Relaxed structures: Fm-3m Al(110) on Pm-3n Mo3Si(110)

3 cells of Al(110) on 1 of Mo3Si(110), with [1-1-2] along [001]; the film is strained by +0.3% and +0.3% in the plane and +0.0% along its normal. The learned potential PET-MAD placed the film on the substrate, for up to three pairs of terminations. DFT then relaxed up to 6 Å on each side of the interface, with the rest of the substrate held and the rest of the film rigid, and the same atoms of each slab alone.

The interface (27 Al, 24 Mo and 8 Si atoms), relaxed in r2SCAN+rVV10:
59
Lattice="4.8845 0 0 0 6.9077 0 0 0 38.4" pbc="T T F"
Si 0.007 6.836 6.649
Si 2.447 3.529 6.652
Mo 0.005 4.215 7.229
Mo 2.447 6.153 7.234
Mo 1.224 1.73 8.176
Mo 3.666 1.728 8.175
Mo 2.444 4.405 9.03
Mo 0.002 5.958 9.024
Si 2.445 0.011 9.854
Si 0.002 3.447 9.855
Mo 0.001 0.866 10.715
Mo 2.444 2.589 10.716
Mo 1.221 5.181 11.585
Mo 3.663 5.181 11.585
Mo 2.442 0.864 12.448
Mo 0 2.59 12.448
Si 0 0 13.312
Si 2.442 3.454 13.312
Mo 4.883 4.326 14.18
Mo 2.446 6.037 14.179
Mo 1.223 1.727 15.02
Mo 3.666 1.728 15.028
Mo 2.435 4.282 15.902
Mo 0.013 6.083 15.903
Si 2.435 0.041 16.729
Si 0.017 3.418 16.727
Mo 0.015 0.932 17.697
Mo 2.445 2.526 17.693
Mo 3.663 5.182 18.247
Mo 1.225 5.186 18.416
Mo 2.595 0.6 19.383
Mo 4.773 2.875 19.378
Al 0.249 0.477 20.479
Al 2.251 3.037 20.457
Al 3.715 5.201 20.797
Al 1.273 5.226 21.946
Al 2.814 0.665 22.043
Al 4.609 2.869 22.044
Al 0.415 0.597 23.405
Al 2.124 2.942 23.398
Al 3.713 5.221 23.455
Al 2.886 0.618 24.818
Al 4.539 2.921 24.818
Al 1.271 5.223 24.797
Al 0.456 0.617 26.223
Al 2.084 2.92 26.223
Al 3.712 5.222 26.223
Al 2.898 0.616 27.658
Al 4.526 2.919 27.658
Al 1.27 5.221 27.658
Al 0.457 0.616 29.027
Al 2.085 2.918 29.027
Al 3.713 5.221 29.027
Al 2.894 0.609 30.493
Al 4.523 2.912 30.493
Al 1.266 5.214 30.493
Al 0.452 0.609 31.803
Al 2.08 2.912 31.803
Al 3.708 5.214 31.803

The slab of Pm-3n Mo3Si(110) alone (24 Mo and 8 Si atoms), relaxed in r2SCAN+rVV10:
32
Lattice="4.8845 0 0 0 6.9077 0 0 0 25.6" pbc="T T F"
Si 2.447 3.529 6.548
Si 0.007 6.836 6.544
Mo 0.005 4.215 7.125
Mo 2.447 6.153 7.129
Mo 1.224 1.73 8.071
Mo 3.666 1.728 8.07
Mo 2.444 4.405 8.925
Mo 0.002 5.958 8.919
Si 2.445 0.011 9.749
Si 0.002 3.447 9.75
Mo 0.001 0.866 10.61
Mo 2.444 2.589 10.611
Mo 1.221 5.181 11.48
Mo 3.663 5.181 11.48
Mo 2.442 0.864 12.343
Mo 0 2.59 12.343
Si 0 0 13.207
Si 2.442 3.454 13.207
Mo 0.001 4.333 14.07
Mo 2.441 6.029 14.07
Mo 1.222 1.728 14.934
Mo 3.665 1.726 14.932
Mo 2.446 4.265 15.801
Mo 4.883 6.096 15.802
Si 2.443 0.015 16.596
Si 0.003 3.439 16.595
Mo 0.001 0.929 17.645
Mo 2.444 2.526 17.646
Mo 1.221 5.179 18.201
Mo 3.662 5.18 18.207
Mo 2.399 0.645 19.117
Mo 0.019 2.81 19.116

The strained slab of Fm-3m Al(110) alone (27 Al atoms), relaxed in r2SCAN+rVV10:
27
Lattice="4.8845 0 0 0 6.9077 0 0 0 25.6" pbc="T T F"
Al 0.472 0.629 7.169
Al 2.1 2.932 7.169
Al 3.728 5.235 7.169
Al 2.914 0.629 8.535
Al 4.542 2.932 8.535
Al 1.286 5.235 8.535
Al 0.471 0.629 9.955
Al 2.099 2.932 9.955
Al 3.728 5.234 9.955
Al 2.914 0.629 11.346
Al 4.542 2.932 11.346
Al 1.285 5.234 11.346
Al 0.471 0.629 12.794
Al 2.099 2.932 12.794
Al 3.728 5.234 12.794
Al 2.913 0.628 14.229
Al 4.541 2.931 14.229
Al 1.285 5.234 14.229
Al 0.472 0.628 15.598
Al 2.1 2.93 15.598
Al 3.728 5.233 15.598
Al 2.91 0.622 17.064
Al 4.538 2.924 17.064
Al 1.282 5.227 17.064
Al 0.467 0.622 18.374
Al 2.095 2.924 18.374
Al 3.724 5.227 18.374

The interface (27 Al, 24 Mo and 8 Si atoms), relaxed in r2SCAN+rVV10:
59
Lattice="4.8845 0 0 0 6.9077 0 0 0 40.32" pbc="T T F"
Si 0.007 6.823 7.275
Mo 0.006 4.251 8.036
Mo 2.447 6.243 7.974
Mo 1.202 1.678 8.906
Mo 3.687 1.677 8.903
Mo 2.442 4.346 9.545
Mo 0 5.957 9.699
Si 0 3.431 10.545
Si 2.443 6.879 10.554
Mo 0 0.858 11.407
Mo 2.443 2.606 11.367
Mo 1.223 5.163 12.252
Mo 3.658 5.164 12.253
Mo 2.442 0.864 13.107
Mo 0 2.59 13.107
Si 0 0 13.971
Si 2.442 3.454 13.971
Mo 0 4.317 14.834
Mo 2.442 6.044 14.834
Mo 1.222 1.725 15.69
Mo 3.668 1.724 15.691
Mo 2.444 4.304 16.547
Mo 0.003 6.054 16.561
Si 2.447 0.008 17.425
Si 0.003 3.418 17.426
Mo 0.006 0.915 18.304
Mo 2.446 2.537 18.256
Mo 1.223 5.139 19.067
Mo 3.675 5.149 19.063
Mo 2.455 0.759 20.023
Mo 4.879 2.675 20.151
Si 2.453 3.39 20.681
Al 0.062 6.807 20.789
Al 2.429 5.736 21.753
Al 3.494 1.312 22.362
Al 1.074 2.162 22.538
Al 3.519 3.801 23.262
Al 0.17 6.122 23.395
Al 2.624 6.22 24.622
Al 1.068 3.848 24.709
Al 4.357 1.567 24.807
Al 1.891 1.548 26.109
Al 3.492 3.883 26.088
Al 0.23 6.167 26.13
Al 4.318 1.566 27.523
Al 1.062 3.869 27.523
Al 2.69 6.171 27.523
Al 1.875 1.565 28.959
Al 3.503 3.868 28.959
Al 0.247 6.171 28.959
Al 4.319 1.565 30.327
Al 1.062 3.868 30.327
Al 2.691 6.17 30.327
Al 1.872 1.559 31.793
Al 3.5 3.861 31.793
Al 0.244 6.164 31.793
Al 4.314 1.558 33.104
Al 1.057 3.861 33.104
Al 2.686 6.164 33.104

The slab of Pm-3n Mo3Si(110) alone (24 Mo and 8 Si atoms), relaxed in r2SCAN+rVV10:
32
Lattice="4.8845 0 0 0 6.9077 0 0 0 26.88" pbc="T T F"
Si 0.007 6.823 6.747
Mo 2.447 6.243 7.445
Mo 0.006 4.251 7.508
Mo 1.202 1.678 8.378
Mo 3.687 1.677 8.375
Mo 2.442 4.346 9.017
Mo 0 5.957 9.171
Si 0 3.431 10.017
Si 2.443 6.879 10.026
Mo 2.443 2.606 10.839
Mo 0 0.858 10.879
Mo 1.223 5.163 11.724
Mo 3.658 5.164 11.725
Mo 2.442 0.864 12.579
Mo 0 2.59 12.579
Si 0 0 13.443
Si 2.442 3.454 13.443
Mo 0 4.317 14.306
Mo 2.442 6.044 14.306
Mo 1.214 1.71 15.161
Mo 3.67 1.71 15.16
Mo 2.442 4.283 15.999
Mo 0 6.071 16.05
Si 0 3.402 16.871
Si 2.442 6.885 16.869
Mo 2.442 2.479 17.725
Mo 0 0.867 17.924
Mo 1.242 5.126 18.506
Mo 3.642 5.126 18.507
Mo 2.443 0.789 19.399
Mo 0 2.819 19.461
Si 2.442 3.358 20.135
